Relaxed structures: P42/mnm MgF2(100) on P42/nmc HfO2(100)

4 cells of MgF2(100) on 3 of HfO2(100), with [001] along [011]; the film is strained by +3.6% and −4.2% in the plane and +1.1% along its normal. The learned potential PET-MAD placed the film on the substrate, for up to three pairs of terminations. DFT then relaxed up to 6 Å on each side of the interface, with the rest of the substrate held and the rest of the film rigid, and the same atoms of each slab alone.

The interface (64 F, 33 Hf, 32 Mg and 66 O atoms), relaxed in r2SCAN+rVV10:
195
Lattice="3.5642 5.1523 0 -7.1284 5.1523 0 0 0 51.2" pbc="T T F"
O -5.347 6.063 6.729
O -1.782 6.063 6.729
O 1.782 6.063 6.729
O -1.783 3.343 6.795
O 1.781 3.343 6.795
O -1.783 8.495 6.795
Hf -0.001 2.046 7.069
Hf -3.565 7.199 7.069
Hf -0.001 7.199 7.069
Hf -5.346 4.676 8.334
Hf -1.782 4.676 8.334
Hf 1.782 4.676 8.334
O 0.001 0.693 8.581
O -3.565 3.313 8.628
O -0.001 3.313 8.628
O -3.563 5.846 8.581
O 0.001 5.846 8.581
O -3.565 8.465 8.628
O -5.348 4.135 10.394
O -1.784 4.135 10.394
O 1.78 4.135 10.394
O -1.782 1.568 10.55
Hf 0.002 2.522 10.56
O -5.346 6.72 10.55
O -1.782 6.72 10.55
Hf -3.562 7.675 10.56
Hf 0.002 7.675 10.56
O 0 1.038 12.234
O -3.564 3.615 12.234
O 0 3.614 12.234
Hf -5.346 5.152 12.234
Hf -1.782 5.152 12.234
Hf 1.782 5.152 12.234
O -3.564 6.191 12.234
O 0 6.191 12.234
O -3.564 8.767 12.234
O -1.782 1.538 14.016
Hf -3.564 2.576 14.016
Hf 0 2.576 14.016
O -5.346 4.114 14.016
O -1.782 4.114 14.016
O 1.782 4.114 14.016
O -5.346 6.69 14.016
O -1.782 6.69 14.016
Hf -3.564 7.728 14.016
O 0 1.038 15.798
O -3.564 3.615 15.798
O 0 3.614 15.798
Hf -5.346 5.152 15.798
Hf -1.782 5.152 15.798
Hf 1.782 5.152 15.798
O -3.564 6.191 15.798
O 0 6.191 15.798
O -3.564 8.767 15.798
O -1.782 1.538 17.58
Hf -3.564 2.576 17.58
Hf 0 2.576 17.58
O -5.346 4.114 17.58
O -1.782 4.114 17.58
O 1.782 4.114 17.58
O -5.346 6.69 17.58
O -1.782 6.69 17.58
Hf -3.564 7.728 17.58
O 0 1.038 19.362
O -3.564 3.615 19.362
O 0 3.614 19.362
Hf -5.346 5.152 19.362
Hf -1.782 5.152 19.362
Hf 1.782 5.152 19.362
O -3.564 6.191 19.362
O 0 6.191 19.362
O -3.564 8.767 19.362
O -1.86 1.565 20.986
O -5.329 6.811 20.962
Hf -0.06 2.43 21.062
Hf -0.003 7.713 21.058
Hf -3.595 7.785 21.115
O -1.861 4.106 21.225
O -5.468 4.196 21.182
O 2.163 4.269 21.238
O -1.775 6.653 21.215
O 0.382 3.514 22.737
O -0.067 0.965 22.768
O -4.026 3.221 22.904
Hf -1.744 5.217 22.977
O -3.656 6.016 22.987
Hf -5.311 4.76 23.22
O 0.163 5.976 23.171
Hf 1.915 4.87 23.266
O -3.484 8.643 23.31
O -1.806 3.526 24.051
Hf -0.009 2.413 24.346
O -5.585 6.237 24.645
Hf 0.145 7.46 24.644
O -1.878 6.502 24.794
Hf -3.824 7.236 24.762
O -1.442 1.119 25.002
O 1.601 3.613 25.07
O -4.376 3.953 25.189
F -0.786 3.296 26.302
F -2.985 8.378 26.413
F -4.22 6.263 26.634
F 0.34 6.284 26.583
Mg 0.784 4.195 26.997
Mg -4.725 4.356 27.036
Mg -1.211 1.567 27.107
Mg -2.594 6.724 27.511
F 0.676 2.315 27.915
F 2.389 4.927 27.885
F -2.854 4.84 27.997
F -1.095 7.727 28.108
F -0.232 4.922 28.65
F -5.667 4.993 28.608
F -1.979 2.328 28.71
F -3.75 7.514 28.844
Mg -1.864 4.16 29.519
Mg -5.495 6.803 29.49
Mg -0.083 6.779 29.518
Mg -3.712 9.381 29.507
F 1.764 3.483 30.348
F -1.77 6.038 30.327
F -0.011 0.887 30.355
F -3.503 3.437 30.417
F -0.862 3.452 31.01
F -4.457 6.025 30.985
F 0.907 6.023 31.002
F -2.657 8.633 30.999
Mg -1.015 1.637 31.857
Mg -4.579 4.214 31.857
Mg 0.767 4.214 31.857
Mg -2.797 6.79 31.857
F 0.604 2.408 32.734
F -2.96 4.984 32.734
F 2.386 4.984 32.734
F -1.178 7.56 32.734
F -2.07 2.409 33.296
F -5.634 4.985 33.296
F -0.288 4.985 33.296
F -3.852 7.561 33.296
Mg -1.907 4.213 34.174
Mg -5.471 6.789 34.174
Mg -0.125 6.789 34.174
Mg -3.689 9.366 34.174
F 0.038 0.867 35.053
F -3.526 3.443 35.053
F 1.82 3.443 35.053
F -1.744 6.019 35.053
F -0.854 3.445 35.618
F -4.418 6.021 35.618
F 0.928 6.021 35.618
F -2.636 8.597 35.618
Mg -1.015 1.637 36.495
Mg -4.579 4.214 36.495
Mg 0.767 4.214 36.495
Mg -2.797 6.79 36.495
F 0.604 2.408 37.372
F -2.96 4.984 37.372
F 2.386 4.984 37.372
F -1.178 7.56 37.372
F -2.07 2.409 37.934
F -5.634 4.985 37.934
F -0.288 4.985 37.934
F -3.852 7.561 37.934
Mg -1.907 4.213 38.812
Mg -5.471 6.789 38.812
Mg -0.125 6.789 38.812
Mg -3.689 9.366 38.812
F 0.022 0.877 39.682
F -3.543 3.453 39.682
F 1.804 3.453 39.682
F -1.761 6.029 39.682
F -0.874 3.456 40.29
F -4.438 6.032 40.29
F 0.908 6.032 40.29
F -2.656 8.608 40.29
Mg -1.015 1.638 41.151
Mg -4.579 4.214 41.151
Mg 0.767 4.214 41.151
Mg -2.797 6.79 41.151
F 0.649 2.38 41.996
F -2.916 4.956 41.996
F 2.431 4.956 41.996
F -1.133 7.532 41.996
F -1.981 2.35 42.693
F -5.546 4.926 42.693
F -0.199 4.926 42.693
F -3.764 7.502 42.693
Mg -1.959 4.253 43.523
Mg -5.523 6.829 43.523
Mg -0.177 6.829 43.523
Mg -3.741 9.405 43.523
F 0.198 0.748 44.456
F -3.366 3.324 44.456
F 1.98 3.324 44.456
F -1.584 5.9 44.456

The strained slab of P42/mnm MgF2(100) alone (64 F and 32 Mg atoms), relaxed in r2SCAN+rVV10:
96
Lattice="3.5642 5.1523 0 -7.1284 5.1523 0 0 0 32" pbc="T T F"
F -0.716 3.336 6.893
F -4.28 5.912 6.893
F 1.066 5.912 6.893
F -2.498 8.488 6.893
Mg -1.083 1.683 7.811
Mg -4.647 4.259 7.811
Mg 0.699 4.259 7.811
Mg -2.865 6.835 7.811
F 0.676 2.355 8.643
F -2.888 4.931 8.643
F 2.458 4.931 8.643
F -1.106 7.507 8.643
F -2.038 2.387 9.337
F -5.602 4.963 9.337
F -0.256 4.963 9.337
F -3.82 7.539 9.337
Mg -1.918 4.219 10.178
Mg -5.482 6.795 10.178
Mg -0.136 6.795 10.178
Mg -3.7 9.371 10.178
F 0.006 0.884 11.044
F -3.558 3.46 11.044
F 1.788 3.46 11.044
F -1.776 6.036 11.044
F -0.885 3.46 11.654
F -4.449 6.037 11.654
F 0.898 6.037 11.654
F -2.667 8.613 11.654
Mg -1.03 1.644 12.522
Mg -4.594 4.22 12.522
Mg 0.752 4.22 12.522
Mg -2.812 6.796 12.522
F 0.589 2.415 13.399
F -2.975 4.991 13.399
F 2.372 4.991 13.399
F -1.193 7.567 13.399
F -2.084 2.415 13.962
F -5.649 4.992 13.962
F -0.302 4.992 13.962
F -3.867 7.568 13.962
Mg -1.922 4.22 14.84
Mg -5.486 6.796 14.84
Mg -0.14 6.796 14.84
Mg -3.704 9.372 14.84
F 0.023 0.874 15.719
F -3.541 3.45 15.719
F 1.805 3.45 15.719
F -1.759 6.026 15.719
F -0.869 3.452 16.283
F -4.433 6.028 16.283
F 0.913 6.028 16.283
F -2.651 8.604 16.283
Mg -1.03 1.644 17.16
Mg -4.594 4.22 17.16
Mg 0.752 4.22 17.16
Mg -2.812 6.796 17.16
F 0.589 2.415 18.037
F -2.975 4.991 18.037
F 2.372 4.991 18.037
F -1.193 7.567 18.037
F -2.084 2.415 18.6
F -5.649 4.992 18.6
F -0.302 4.992 18.6
F -3.867 7.568 18.6
Mg -1.922 4.22 19.478
Mg -5.486 6.796 19.478
Mg -0.14 6.796 19.478
Mg -3.704 9.372 19.478
F 0.007 0.884 20.348
F -3.558 3.46 20.348
F 1.789 3.46 20.348
F -1.775 6.036 20.348
F -0.889 3.463 20.956
F -4.453 6.039 20.956
F 0.893 6.039 20.956
F -2.671 8.615 20.956
Mg -1.03 1.644 21.817
Mg -4.594 4.22 21.817
Mg 0.752 4.22 21.817
Mg -2.812 6.797 21.817
F 0.634 2.387 22.662
F -2.93 4.963 22.662
F 2.416 4.963 22.662
F -1.148 7.539 22.662
F -1.996 2.357 23.358
F -5.561 4.933 23.358
F -0.214 4.933 23.358
F -3.778 7.509 23.358
Mg -1.974 4.259 24.189
Mg -5.538 6.835 24.189
Mg -0.192 6.835 24.189
Mg -3.756 9.412 24.189
F 0.184 0.754 25.121
F -3.381 3.33 25.121
F 1.966 3.33 25.121
F -1.599 5.907 25.121
